Relaxed surfaces of Tl2Mg2O5 (P63/mmc)

Miller indices refer to the conventional cell with roughly a = 3.5 Å, c = 23.0 Å. A slab's termination, or an adsorbate's site, needn't be the most stable one. Unless it was free, the lattice is the bulk crystal's, which may come from another functional.

A (10-12) slab (16 Mg, 40 O and 16 Tl atoms), relaxed in r2SCAN with the first 30 atoms held:
72
Lattice="3.5687 0 0 0 23.6522 0 0 0 26.7654" pbc="T T F"
O 0 11.517 11.178
O 0 4.432 11.394
Tl 1.784 16.258 11.394
Mg 0 13.408 11.689
O 1.784 1.999 11.802
Tl 1.784 10.211 11.891
Tl 0 22.037 11.891
O 1.784 18.423 11.98
Mg 0 7.014 12.093
Tl 1.784 4.163 12.388
O 0 15.989 12.388
O 0 8.904 12.605
O 1.784 6.327 12.974
Mg 0 18.571 13.087
O 1.784 22.805 13.166
O 0 20.461 13.599
Mg 1.784 1.043 13.678
O 0 13.286 13.791
O 1.784 10.709 14.161
O 1.784 3.625 14.377
Tl 0 15.451 14.377
Mg 1.784 12.6 14.673
O 0 1.191 14.785
Tl 0 9.403 14.874
Tl 1.784 21.229 14.874
O 0 17.615 14.963
Mg 1.784 6.206 15.076
Tl 0 3.355 15.371
O 1.784 15.182 15.371
O 1.784 8.097 15.588
O 1.784 0.317 7.626
O 0 14.999 8.189
Tl 0 17.084 8.237
Mg 1.784 2.074 8.299
O 1.784 5.804 8.34
O 1.784 12.227 8.361
Mg 1.784 14.17 8.781
O 0 19.099 8.858
O 0 2.712 8.958
Tl 0 11.069 8.991
Tl 1.784 22.66 9.101
Tl 0 5.028 9.214
Mg 1.784 7.637 9.424
O 1.784 9.614 9.519
O 1.784 17.099 9.485
Mg 1.784 19.138 9.934
O 0 7.144 10.147
O 0 23.575 10.352
O 1.784 21.133 10.496
Mg 0 1.852 10.885
O 1.784 14.074 10.867
O 0 5.54 15.899
Mg 1.784 17.762 15.881
O 0 22.133 16.27
O 1.784 19.691 16.413
O 1.784 12.47 16.619
Mg 0 0.476 16.832
O 0 10 17.246
O 0 2.514 17.281
Mg 0 11.977 17.341
Tl 1.784 14.586 17.551
Tl 0 20.606 17.665
Tl 1.784 8.545 17.774
O 1.784 16.902 17.807
O 1.784 0.515 17.907
Mg 0 5.443 17.984
O 0 7.387 18.404
O 0 13.81 18.425
Tl 1.784 2.529 18.528
Mg 0 17.54 18.467
O 1.784 4.615 18.576
O 0 19.297 19.139

A (11-20) slab (24 Mg, 60 O and 24 Tl atoms), relaxed in r2SCAN with the first 36 atoms held:
108
Lattice="6.1811 0 0 0 22.8303 0 0 0 23.3217" pbc="T T F"
Tl 3.091 0 10.769
O 5.151 1.075 10.769
Mg 5.151 3.033 10.769
O 1.03 3.465 10.769
Tl 1.03 5.708 10.769
O 5.151 5.708 10.769
O 1.03 7.95 10.769
Mg 5.151 8.382 10.769
O 5.151 10.341 10.769
Tl 3.091 11.415 10.769
O 1.03 12.49 10.769
Mg 1.03 14.448 10.769
O 5.151 14.88 10.769
O 1.03 17.123 10.769
Tl 5.151 17.123 10.769
O 5.151 19.365 10.769
Mg 1.03 19.797 10.769
O 1.03 21.756 10.769
Tl 0 0 12.553
O 2.06 1.075 12.553
Mg 2.06 3.033 12.553
O 4.121 3.465 12.553
O 2.06 5.708 12.553
Tl 4.121 5.708 12.553
O 4.121 7.95 12.553
Mg 2.06 8.382 12.553
O 2.06 10.341 12.553
Tl 0 11.415 12.553
O 4.121 12.49 12.553
Mg 4.121 14.448 12.553
O 2.06 14.88 12.553
Tl 2.06 17.123 12.553
O 4.121 17.123 12.553
O 2.06 19.365 12.553
Mg 4.121 19.797 12.553
O 4.121 21.756 12.553
O 4.806 5.708 6.78
O 1.375 17.123 6.78
Tl 0.789 5.708 7.112
Tl 5.392 17.123 7.112
O 4.855 1.058 7.259
O 4.855 10.357 7.259
O 1.326 12.473 7.259
O 1.326 21.773 7.259
Tl 3.091 0 7.473
Mg 5.172 2.953 7.523
O 0.822 3.602 7.459
O 0.822 7.813 7.459
Mg 5.172 8.462 7.523
Tl 3.091 11.415 7.473
Mg 1.009 14.368 7.523
O 5.359 15.017 7.459
O 5.359 19.228 7.459
Mg 1.009 19.877 7.523
Tl 4.2 5.708 8.805
Tl 1.981 17.123 8.805
O 2.08 5.708 8.916
O 4.101 17.123 8.916
Tl 0 0 9.007
Mg 2.037 3.169 9.045
Mg 2.037 8.246 9.045
Tl 0 11.415 9.007
Mg 4.144 14.585 9.045
Mg 4.144 19.661 9.045
O 1.963 1.16 9.065
O 4.082 3.45 9.074
O 4.082 7.966 9.074
O 1.963 10.255 9.065
O 4.218 12.575 9.065
O 2.099 14.865 9.074
O 2.099 19.381 9.074
O 4.218 21.67 9.065
O 0.992 3.45 14.248
O 0.992 7.966 14.248
O 5.189 14.865 14.248
O 5.189 19.381 14.248
Tl 3.091 0 14.314
O 5.053 1.16 14.257
Mg 5.128 3.169 14.277
Mg 5.128 8.246 14.277
O 5.053 10.255 14.257
Tl 3.091 11.415 14.314
O 1.128 12.575 14.257
Mg 1.053 14.585 14.277
Mg 1.053 19.661 14.277
O 1.128 21.67 14.257
O 5.171 5.708 14.405
O 1.01 17.123 14.405
Tl 1.109 5.708 14.517
Tl 5.072 17.123 14.517
Tl 0 0 15.849
Mg 2.081 2.953 15.799
Mg 2.081 8.462 15.799
Tl 0 11.415 15.849
Mg 4.1 14.368 15.799
Mg 4.1 19.877 15.799
O 3.913 3.602 15.863
O 3.913 7.813 15.863
O 2.269 15.017 15.863
O 2.269 19.228 15.863
O 1.765 1.058 16.063
O 1.765 10.357 16.063
O 4.417 12.473 16.063
O 4.417 21.773 16.063
Tl 3.879 5.708 16.209
Tl 2.302 17.123 16.209
O 1.716 5.708 16.542
O 4.465 17.123 16.542

A (11-21) slab (24 Mg, 60 O and 24 Tl atoms), relaxed in r2SCAN with the first 40 atoms held:
108
Lattice="6.1811 0 0 3.0906 22.8999 0 0 0 24.8987" pbc="T T F"
Mg 5.151 2.607 10.549
O 1.03 3.038 10.583
Tl 1.03 5.273 10.758
O 5.151 5.273 10.758
O 1.03 7.509 10.933
Mg 5.151 7.94 10.966
O 5.151 9.892 11.119
Tl 3.091 10.963 11.203
O 7.211 12.035 11.286
Mg 7.211 13.987 11.439
O 5.151 14.418 11.473
Tl 5.151 16.654 11.647
O 7.211 16.654 11.647
O 5.151 18.889 11.822
Mg 7.211 19.32 11.856
O 7.211 21.273 12.008
Tl 3.091 22.344 12.092
O 2.06 0.515 12.176
Mg 2.06 2.468 12.328
O 4.121 2.899 12.362
O 2.06 5.134 12.537
Tl 4.121 5.134 12.537
O 4.121 7.37 12.711
Mg 2.06 7.8 12.745
O 2.06 9.753 12.898
Tl 6.181 10.824 12.981
O 4.121 11.896 13.065
Mg 4.121 13.848 13.218
O 2.06 14.279 13.251
O 4.121 16.515 13.426
Tl 8.241 16.515 13.426
O 8.241 18.75 13.601
Mg 4.121 19.181 13.635
O 4.121 21.133 13.787
Tl 6.181 22.205 13.871
O 5.151 0.376 13.955
Mg 5.151 2.329 14.107
O 1.03 2.76 14.141
Tl 1.03 4.995 14.316
O 5.151 4.995 14.316
O 4.786 6.267 6.945
Tl 6.9 5.939 7.084
O 4.781 10.102 7.706
O 7.464 12.216 7.705
Mg 5.011 8.167 7.785
O 7.557 17.613 7.796
O 6.974 7.903 7.881
Tl 3.091 11.255 7.892
O 5.437 14.912 8.033
Tl 5.41 17.025 8.019
Mg 7.124 14.022 8.217
O 1.759 4.742 8.49
O 7.532 21.473 8.514
O 1.733 0.789 8.633
O 5.269 19.042 8.603
Mg 7.238 19.508 8.584
Tl 3.094 22.56 8.744
Tl 4.011 5.29 8.768
Mg 2.097 2.689 8.976
O 3.997 3.187 9.059
O 3.915 7.507 9.339
Mg 2.027 8.155 9.366
O 2.001 10.071 9.485
Tl 6.147 11.102 9.451
O 4.253 12.336 9.515
Mg 4.157 14.36 9.695
O 2.037 14.547 9.72
Tl 8.196 16.833 9.682
O 4.11 16.482 9.775
O 8.333 19.036 10.218
Mg 4.127 19.429 10.194
O 4.229 21.381 10.312
Tl 6.189 22.463 10.317
O 5.067 0.661 10.46
O 7.14 7.279 14.278
Mg 5.162 7.584 14.408
O 5.084 9.565 14.516
Tl 3.082 10.611 14.742
O 7.345 11.863 14.839
Mg 7.251 13.895 14.988
O 5.13 14.107 14.993
O 7.196 16.018 15.238
O 5.221 18.611 15.213
Mg 7.197 18.983 15.287
Tl 5.102 16.346 15.399
O 7.292 20.926 15.433
O 1.99 0.217 15.645
Tl 3.078 22.001 15.634
Mg 1.875 2.178 15.837
O 3.871 2.805 15.927
O 4.046 7.095 15.988
Mg 2.061 7.445 15.958
Tl 3.91 4.982 16.175
O 1.789 5.448 16.293
O 1.78 9.38 16.327
Tl 6.216 10.473 16.259
Mg 4.047 13.308 16.384
O 4.424 11.45 16.588
O 2.357 14.17 16.696
O 8.318 18.335 16.803
Mg 4.095 18.791 16.884
Tl 2.305 16.249 17.063
Mg 5.002 1.819 17.215
O 0.565 2.403 17.18
O 4.336 20.726 17.236
Tl 6.1 21.772 17.175
O 4.442 16.818 17.376
O 7.816 22.849 17.454

A (10-10) slab (16 Mg, 40 O and 16 Tl atoms), relaxed in r2SCAN with the first 36 atoms held:
72
Lattice="3.5687 0 0 0 22.8303 0 0 0 27.7924" pbc="T T F"
O 1.784 3.465 11.321
Tl 1.784 5.708 11.321
O 1.784 7.95 11.321
O 1.784 12.49 11.321
Mg 1.784 14.448 11.321
O 1.784 17.123 11.321
Mg 1.784 19.797 11.321
O 1.784 21.756 11.321
Tl 0 0 12.351
Tl 0 11.415 12.351
O 1.784 1.075 13.381
Mg 1.784 3.033 13.381
O 1.784 5.708 13.381
Mg 1.784 8.382 13.381
O 1.784 10.341 13.381
O 1.784 14.88 13.381
Tl 1.784 17.123 13.381
O 1.784 19.365 13.381
O 0 3.465 14.411
Tl 0 5.708 14.411
O 0 7.95 14.411
O 0 12.49 14.411
Mg 0 14.448 14.411
O 0 17.123 14.411
Mg 0 19.797 14.411
O 0 21.756 14.411
Tl 1.784 0 15.441
Tl 1.784 11.415 15.441
O 0 1.075 16.472
Mg 0 3.033 16.472
O 0 5.708 16.472
Mg 0 8.382 16.472
O 0 10.341 16.472
O 0 14.88 16.472
Tl 0 17.123 16.472
O 0 19.365 16.472
Tl 1.784 17.123 6.983
O 1.784 15.046 7.337
O 1.784 19.199 7.337
Mg 0 14.546 8.214
O 0 17.123 8.172
Mg 0 19.699 8.214
O 0 12.513 8.39
O 0 21.732 8.39
Tl 1.784 11.584 9.286
Tl 1.784 22.662 9.286
O 0 5.708 10.144
O 0 1.156 10.19
O 0 10.259 10.19
Tl 0 17.123 10.22
O 0 14.866 10.345
O 0 19.38 10.345
Mg 0 3.069 10.572
Mg 0 8.346 10.572
Mg 1.784 14.484 17.22
Mg 1.784 19.761 17.22
O 1.784 3.45 17.448
O 1.784 7.965 17.448
Tl 1.784 5.708 17.573
O 1.784 12.571 17.602
O 1.784 17.123 17.648
O 1.784 21.674 17.602
Tl 0 0.168 18.506
Tl 0 11.247 18.506
O 1.784 1.098 19.402
O 1.784 10.317 19.402
Mg 1.784 3.131 19.578
O 1.784 5.708 19.621
Mg 1.784 8.284 19.578
O 0 3.631 20.456
O 0 7.784 20.456
Tl 0 5.708 20.81

A (21-30) slab (36 Mg, 90 O and 36 Tl atoms), relaxed in r2SCAN with the first 70 atoms held:
162
Lattice="9.4418 0 0 0 22.8303 0 0 0 25.3025" pbc="T T F"
O 1.349 1.075 10.704
Mg 1.349 3.033 10.704
O 1.349 5.708 10.704
Mg 1.349 8.382 10.704
O 1.349 10.341 10.704
O 1.349 14.88 10.704
Tl 1.349 17.123 10.704
O 1.349 19.365 10.704
O 3.372 3.465 11.094
Tl 3.372 5.708 11.094
O 3.372 7.95 11.094
O 3.372 12.49 11.094
Mg 3.372 14.448 11.094
O 3.372 17.123 11.094
Mg 3.372 19.797 11.094
O 3.372 21.756 11.094
Tl 5.395 0 11.483
Tl 5.395 11.415 11.483
O 7.419 1.075 11.872
Mg 7.419 3.033 11.872
O 7.419 5.708 11.872
Mg 7.419 8.382 11.872
O 7.419 10.341 11.872
O 7.419 14.88 11.872
Tl 7.419 17.123 11.872
O 7.419 19.365 11.872
O 0 3.465 12.262
Tl 0 5.708 12.262
O 0 7.95 12.262
O 0 12.49 12.262
Mg 0 14.448 12.262
O 0 17.123 12.262
Mg 0 19.797 12.262
O 0 21.756 12.262
Tl 2.023 0 12.651
Tl 2.023 11.415 12.651
O 4.046 1.075 13.041
Mg 4.046 3.033 13.041
O 4.046 5.708 13.041
Mg 4.046 8.382 13.041
O 4.046 10.341 13.041
O 4.046 14.88 13.041
Tl 4.046 17.123 13.041
O 4.046 19.365 13.041
O 6.07 3.465 13.43
Tl 6.07 5.708 13.43
O 6.07 7.95 13.43
O 6.07 12.49 13.43
Mg 6.07 14.448 13.43
O 6.07 17.123 13.43
Mg 6.07 19.797 13.43
O 6.07 21.756 13.43
Tl 8.093 0 13.819
Tl 8.093 11.415 13.819
O 0.674 1.075 14.209
Mg 0.674 3.033 14.209
O 0.674 5.708 14.209
Mg 0.674 8.382 14.209
O 0.674 10.341 14.209
O 0.674 14.88 14.209
Tl 0.674 17.123 14.209
O 0.674 19.365 14.209
O 2.698 3.465 14.598
Tl 2.698 5.708 14.598
O 2.698 7.95 14.598
O 2.698 12.49 14.598
Mg 2.698 14.448 14.598
O 2.698 17.123 14.598
Mg 2.698 19.797 14.598
O 2.698 21.756 14.598
Tl 2.353 17.123 7.14
O 4.561 17.123 7.242
O 2.244 15.026 7.455
O 2.244 19.22 7.455
O 4.321 12.464 7.651
O 4.321 21.782 7.651
Mg 4.013 14.37 7.874
Mg 4.013 19.875 7.874
O 7.816 5.708 8.006
Tl 6.008 11.423 8.211
Tl 8.061 17.123 8.231
Tl 6.008 22.822 8.211
O 7.74 1.09 8.358
O 7.74 10.325 8.358
O 8.148 15.047 8.536
O 8.148 19.199 8.536
Mg 8.046 2.973 8.706
Tl 0.417 5.708 8.708
Mg 8.046 8.442 8.706
O 0.762 17.123 8.66
Mg 0.714 14.579 8.756
Mg 0.714 19.666 8.756
O 0.828 12.541 8.872
O 0.828 21.704 8.872
O 0.424 3.585 8.985
O 0.424 7.83 8.985
Tl 2.666 11.511 9.227
Tl 2.666 22.735 9.227
O 4.557 5.708 9.293
Tl 4.628 17.123 9.346
O 4.487 1.183 9.462
O 4.487 10.232 9.462
O 4.733 14.846 9.628
O 4.733 19.399 9.628
Mg 4.745 3.084 9.816
Tl 6.632 5.708 9.762
Mg 4.745 8.331 9.816
O 6.66 17.123 9.92
O 6.661 3.427 10.029
O 6.661 7.988 10.029
O 6.771 12.559 10.02
Mg 6.751 14.583 9.975
Mg 6.751 19.663 9.975
O 6.771 21.687 10.02
Tl 8.806 11.504 10.282
Tl 8.806 22.742 10.282
Tl 4.683 0.089 15.021
Tl 4.683 11.327 15.021
O 6.718 1.144 15.282
Mg 6.738 3.168 15.328
Mg 6.738 8.247 15.328
O 6.718 10.272 15.282
O 6.828 14.843 15.273
O 6.828 19.403 15.273
O 6.828 5.708 15.382
Mg 8.743 14.499 15.486
Tl 6.856 17.123 15.54
Mg 8.743 19.746 15.486
O 8.755 3.431 15.675
O 8.755 7.984 15.675
O 9.001 12.598 15.841
O 9.001 21.647 15.841
Tl 8.86 5.708 15.956
O 8.932 17.123 16.009
Tl 1.381 0.095 16.076
Tl 1.381 11.32 16.076
O 3.622 15 16.317
O 3.622 19.246 16.317
O 3.218 1.126 16.431
O 3.218 10.289 16.431
Mg 3.333 3.164 16.547
Mg 3.333 8.251 16.547
O 3.284 5.708 16.643
Mg 5.442 14.388 16.597
Tl 3.63 17.123 16.594
Mg 5.442 19.857 16.597
O 5.34 3.631 16.766
O 5.34 7.784 16.766
O 5.749 12.505 16.945
O 5.749 21.74 16.945
Tl 7.48 0.008 17.092
Tl 5.427 5.708 17.071
Tl 7.48 11.407 17.092
O 5.673 17.123 17.296
Mg 0.034 2.955 17.428
Mg 0.034 8.46 17.428
O 9.167 1.049 17.651
O 9.167 10.366 17.651
O 1.803 3.61 17.847
O 1.803 7.805 17.847
O 8.927 5.708 18.06
Tl 1.694 5.708 18.162
